Relaxed structures from a DFT study of CH2C(CH)CCH adsorbed on Ru/Si-terminated CsCl-type RuSi(110)

They can include metastable forms and reference structures, such as a clean host or a free molecule. Learned potentials proposed many of the starting structures, and made any amorphous part.

A slab (C5H4Ru32Si32), relaxed in rev-vdW-DF2 with the first 32 atoms held:
73
Lattice="10.1525 0 0 -3.3842 9.5719 0 0 0 22.5" pbc="T T F"
Ru 0.846 1.196 6
Si 3.384 1.196 6
Ru 5.922 1.196 6
Si 8.46 1.196 6
Si 0 3.59 6
Ru 2.538 3.59 6
Si 5.076 3.59 6
Ru 7.614 3.59 6
Ru -0.846 5.982 6
Si 1.692 5.982 6
Ru 4.23 5.982 6
Si 6.768 5.982 6
Si -1.692 8.375 6
Ru 0.846 8.375 6
Si 3.384 8.375 6
Ru 5.922 8.375 6
Si 0 0 8.072
Ru 2.538 0 8.072
Si 5.076 0 8.072
Ru 7.614 0 8.072
Ru -0.846 2.393 8.072
Si 1.692 2.393 8.072
Ru 4.23 2.393 8.072
Si 6.768 2.393 8.072
Si -1.692 4.786 8.072
Ru 0.846 4.786 8.072
Si 3.384 4.786 8.072
Ru 5.922 4.786 8.072
Ru -2.538 7.179 8.072
Si 0 7.179 8.072
Ru 2.538 7.179 8.072
Si 5.076 7.179 8.072
Ru 2.54 3.589 10.016
Ru 0.831 1.14 10.132
Ru 5.863 1.224 10.065
Si 8.413 1.238 10.131
Ru 7.6 3.601 10.062
Ru -0.838 5.966 10.108
Ru 4.233 5.983 10.071
Ru 0.848 8.359 10.075
Si 3.363 8.365 10.146
Si 3.351 1.21 10.183
Si 0.045 3.561 10.167
Si 5.058 3.595 10.167
Si 1.723 5.961 10.163
Si 6.767 5.957 10.198
Si -1.679 8.325 10.252
Ru 5.986 8.283 10.261
Ru 7.487 0.074 12.063
Ru 4.126 2.449 12.12
Ru 9.267 2.462 12.087
Ru 0.943 4.699 12.129
Ru 5.923 4.763 12.11
Ru 2.581 7.171 12.12
Ru -0.722 9.511 12.148
Si 9.877 0.169 12.179
Si -1.635 4.707 12.241
Si 0.153 7.089 12.191
Si 5.055 0.016 12.27
Si 6.703 2.429 12.285
Si 3.428 4.831 12.265
Ru -2.264 6.954 12.374
Si 4.993 7.384 12.463
Si 1.601 2.24 12.708
C -2.557 9.293 13.603
C 6.23 7.139 13.835
C 1.689 0.791 13.964
C -2.753 7.946 14.166
H 6.106 6.255 14.479
C -1.642 7.149 14.58
H -0.68 7.627 14.782
H 2.288 0.782 14.881
H -1.821 6.203 15.094

A slab (C5H4Ru32Si32), relaxed in rev-vdW-DF2 with the first 32 atoms held:
73
Lattice="10.1525 0 0 -3.3842 9.5719 0 0 0 22.5" pbc="T T F"
Ru 0.846 1.196 6
Si 3.384 1.196 6
Ru 5.922 1.196 6
Si 8.46 1.196 6
Si 0 3.59 6
Ru 2.538 3.59 6
Si 5.076 3.59 6
Ru 7.614 3.59 6
Ru -0.846 5.982 6
Si 1.692 5.982 6
Ru 4.23 5.982 6
Si 6.768 5.982 6
Si -1.692 8.375 6
Ru 0.846 8.375 6
Si 3.384 8.375 6
Ru 5.922 8.375 6
Si 0 0 8.072
Ru 2.538 0 8.072
Si 5.076 0 8.072
Ru 7.614 0 8.072
Ru -0.846 2.393 8.072
Si 1.692 2.393 8.072
Ru 4.23 2.393 8.072
Si 6.768 2.393 8.072
Si -1.692 4.786 8.072
Ru 0.846 4.786 8.072
Si 3.384 4.786 8.072
Ru 5.922 4.786 8.072
Ru -2.538 7.179 8.072
Si 0 7.179 8.072
Ru 2.538 7.179 8.072
Si 5.076 7.179 8.072
Ru 0.841 1.2 10.081
Ru 5.927 1.197 10.067
Si 8.488 1.228 10.13
Ru 2.543 3.605 10.125
Ru 7.633 3.583 10.07
Ru -0.836 5.976 10.069
Ru 0.837 8.374 10.093
Si 3.373 1.196 10.185
Si 0.004 3.596 10.172
Si 5.094 3.585 10.181
Si 1.672 6 10.182
Ru 4.225 5.981 10.167
Si 6.811 5.955 10.178
Si -1.687 8.384 10.162
Si 3.377 8.396 10.212
Ru 5.893 8.38 10.15
Ru 2.464 0 12.13
Ru 4.264 2.358 12.105
Ru 9.307 2.374 12.111
Ru 5.974 4.67 12.148
Ru 0.808 4.795 12.127
Ru -2.445 7.188 12.108
Si 4.938 0.043 12.214
Ru 7.494 0.076 12.207
Si 1.681 2.374 12.231
Si 5.314 7.037 12.207
Ru 2.509 7.331 12.198
Si 6.797 2.356 12.289
Si 8.418 4.771 12.261
Si 3.244 4.855 12.283
Si 0.065 7.219 12.346
Si 6.69 9.539 12.309
C 4.201 7.18 13.715
C 4.447 4.749 13.76
C 3.638 8.444 13.849
H 4.49 3.835 14.372
C 4.278 5.977 14.567
H 3.112 8.774 14.754
C 4.225 6.018 15.916
H 4.127 6.966 16.447
H 4.291 5.108 16.513

A slab (C5H4Ru32Si32), relaxed in rev-vdW-DF2 with the first 32 atoms held:
73
Lattice="10.1525 0 0 -3.3842 9.5719 0 0 0 22.5" pbc="T T F"
Ru 0.846 1.196 6
Si 3.384 1.196 6
Ru 5.922 1.196 6
Si 8.46 1.196 6
Si 0 3.59 6
Ru 2.538 3.59 6
Si 5.076 3.59 6
Ru 7.614 3.59 6
Ru -0.846 5.982 6
Si 1.692 5.982 6
Ru 4.23 5.982 6
Si 6.768 5.982 6
Si -1.692 8.375 6
Ru 0.846 8.375 6
Si 3.384 8.375 6
Ru 5.922 8.375 6
Si 0 0 8.072
Ru 2.538 0 8.072
Si 5.076 0 8.072
Ru 7.614 0 8.072
Ru -0.846 2.393 8.072
Si 1.692 2.393 8.072
Ru 4.23 2.393 8.072
Si 6.768 2.393 8.072
Si -1.692 4.786 8.072
Ru 0.846 4.786 8.072
Si 3.384 4.786 8.072
Ru 5.922 4.786 8.072
Ru -2.538 7.179 8.072
Si 0 7.179 8.072
Ru 2.538 7.179 8.072
Si 5.076 7.179 8.072
Ru 5.919 1.236 10.046
Ru 2.547 3.531 10.144
Ru 7.593 3.625 10.055
Ru -0.85 5.984 10.065
Ru 4.231 5.964 10.062
Ru 0.851 8.353 10.065
Ru 5.905 8.376 10.099
Ru 0.875 1.143 10.222
Si 8.431 1.196 10.153
Si -0.032 3.607 10.151
Si 5.089 3.607 10.178
Si 1.706 5.978 10.153
Si 6.771 5.99 10.165
Si -1.687 8.369 10.183
Si 3.365 8.376 10.185
Si 3.427 1.17 10.254
Ru 9.158 2.452 12.08
Ru 0.819 4.823 12.099
Ru 5.918 4.841 12.115
Ru 2.593 7.103 12.126
Ru -2.508 7.169 12.093
Ru 4.179 9.561 12.132
Ru 4.323 2.378 12.22
Si 6.702 2.355 12.229
Si 3.376 4.708 12.235
Si 8.443 4.823 12.247
Si 0.084 7.169 12.214
Ru -0.641 9.474 12.239
Si 1.462 2.541 12.296
Si 5.115 7.209 12.251
Si 10 0.062 12.36
Si 1.839 9.313 12.866
C 1.139 0.181 13.738
C 1.96 1.351 13.674
C 0.524 9.55 14.131
C 3.345 1.355 14.195
C 4.077 2.512 14.495
H -2.186 9.057 14.583
H 3.531 3.424 14.741
H 0.194 8.803 14.862
H 5.054 2.401 14.967

A slab (C5H4Ru32Si32), relaxed in rev-vdW-DF2 with the first 32 atoms held:
73
Lattice="10.1525 0 0 -3.3842 9.5719 0 0 0 22.5" pbc="T T F"
Ru 0.846 1.196 6
Si 3.384 1.196 6
Ru 5.922 1.196 6
Si 8.46 1.196 6
Si 0 3.59 6
Ru 2.538 3.59 6
Si 5.076 3.59 6
Ru 7.614 3.59 6
Ru -0.846 5.982 6
Si 1.692 5.982 6
Ru 4.23 5.982 6
Si 6.768 5.982 6
Si -1.692 8.375 6
Ru 0.846 8.375 6
Si 3.384 8.375 6
Ru 5.922 8.375 6
Si 0 0 8.072
Ru 2.538 0 8.072
Si 5.076 0 8.072
Ru 7.614 0 8.072
Ru -0.846 2.393 8.072
Si 1.692 2.393 8.072
Ru 4.23 2.393 8.072
Si 6.768 2.393 8.072
Si -1.692 4.786 8.072
Ru 0.846 4.786 8.072
Si 3.384 4.786 8.072
Ru 5.922 4.786 8.072
Ru -2.538 7.179 8.072
Si 0 7.179 8.072
Ru 2.538 7.179 8.072
Si 5.076 7.179 8.072
Ru 0.851 1.186 10.062
Ru 5.942 1.238 10.054
Si 8.449 1.182 10.148
Si 0.04 3.548 10.15
Ru 2.574 3.57 10.062
Si 1.688 5.98 10.146
Ru 4.272 5.953 10.139
Ru 0.855 8.399 10.053
Ru 5.919 8.373 10.114
Si 3.388 1.184 10.154
Si 5.064 3.583 10.184
Ru 7.58 3.663 10.202
Ru -0.873 6.048 10.225
Si 6.767 5.989 10.206
Si -1.696 8.384 10.168
Si 3.338 8.405 10.151
Ru 7.539 0.037 12.104
Ru 4.251 2.322 12.108
Ru 9.312 2.298 12.092
Ru 0.967 4.715 12.074
Ru 2.473 7.168 12.094
Si 4.904 7.304 12.145
Ru -0.859 9.554 12.088
Si 6.757 2.41 12.208
Si -1.434 4.582 12.229
Si 1.685 2.341 12.27
Si 3.362 4.738 12.298
Ru 7.405 7.228 12.268
Si 1.622 9.481 12.327
Si 6.701 9.562 12.314
Ru 5.735 4.852 12.409
Si 0.055 7.143 12.47
C -1.984 5.667 13.64
C 5.985 6.617 13.766
C -1.211 6.834 13.851
C 6.798 5.475 14.17
H 5.24 7.038 14.462
C 6.217 4.273 14.608
H -1.35 7.471 14.731
H 6.86 3.413 14.806
H 5.248 4.28 15.108

A slab (C5H4Ru32Si32), relaxed in rev-vdW-DF2 with the first 32 atoms held:
73
Lattice="10.1525 0 0 -3.3842 9.5719 0 0 0 22.5" pbc="T T F"
Ru 0.846 1.196 6
Si 3.384 1.196 6
Ru 5.922 1.196 6
Si 8.46 1.196 6
Si 0 3.59 6
Ru 2.538 3.59 6
Si 5.076 3.59 6
Ru 7.614 3.59 6
Ru -0.846 5.982 6
Si 1.692 5.982 6
Ru 4.23 5.982 6
Si 6.768 5.982 6
Si -1.692 8.375 6
Ru 0.846 8.375 6
Si 3.384 8.375 6
Ru 5.922 8.375 6
Si 0 0 8.072
Ru 2.538 0 8.072
Si 5.076 0 8.072
Ru 7.614 0 8.072
Ru -0.846 2.393 8.072
Si 1.692 2.393 8.072
Ru 4.23 2.393 8.072
Si 6.768 2.393 8.072
Si -1.692 4.786 8.072
Ru 0.846 4.786 8.072
Si 3.384 4.786 8.072
Ru 5.922 4.786 8.072
Ru -2.538 7.179 8.072
Si 0 7.179 8.072
Ru 2.538 7.179 8.072
Si 5.076 7.179 8.072
Ru 0.86 1.184 10.114
Ru 5.899 1.235 10.095
Si 8.491 1.226 10.137
Ru 2.557 3.586 10.09
Ru 7.617 3.604 10.078
Ru -0.819 5.993 10.147
Ru 4.193 6.002 10.132
Ru 5.921 8.368 10.053
Si 3.377 1.222 10.223
Si 0.008 3.599 10.194
Si 5.085 3.604 10.167
Si 1.697 5.963 10.193
Si 6.752 5.978 10.15
Ru 0.888 8.345 10.187
Si -1.748 8.391 10.166
Si 3.43 8.351 10.176
Si 1.962 9.551 12.034
Ru 7.721 0.061 12.061
Ru 9.275 2.415 12.12
Ru 5.919 4.759 12.105
Ru 7.499 7.161 12.11
Ru 2.548 0.101 12.212
Ru 0.965 4.744 12.152
Si 8.433 4.753 12.248
Si -0.32 7.279 12.169
Si 1.589 2.421 12.263
Ru 4.124 2.381 12.259
Si 6.719 2.377 12.335
Si 3.445 4.715 12.306
Si 5.092 7.181 12.286
Si 0.072 0.034 12.363
Ru 2.693 7.13 12.359
C 0.807 6.821 13.545
C 0.986 9.339 13.587
C 3.795 0.999 13.893
C 1.47 7.994 14.069
H 0.82 5.888 14.153
C 2.786 7.786 14.567
H 3.407 8.646 14.827
H 3.364 1.267 14.866
H 3.008 6.855 15.092
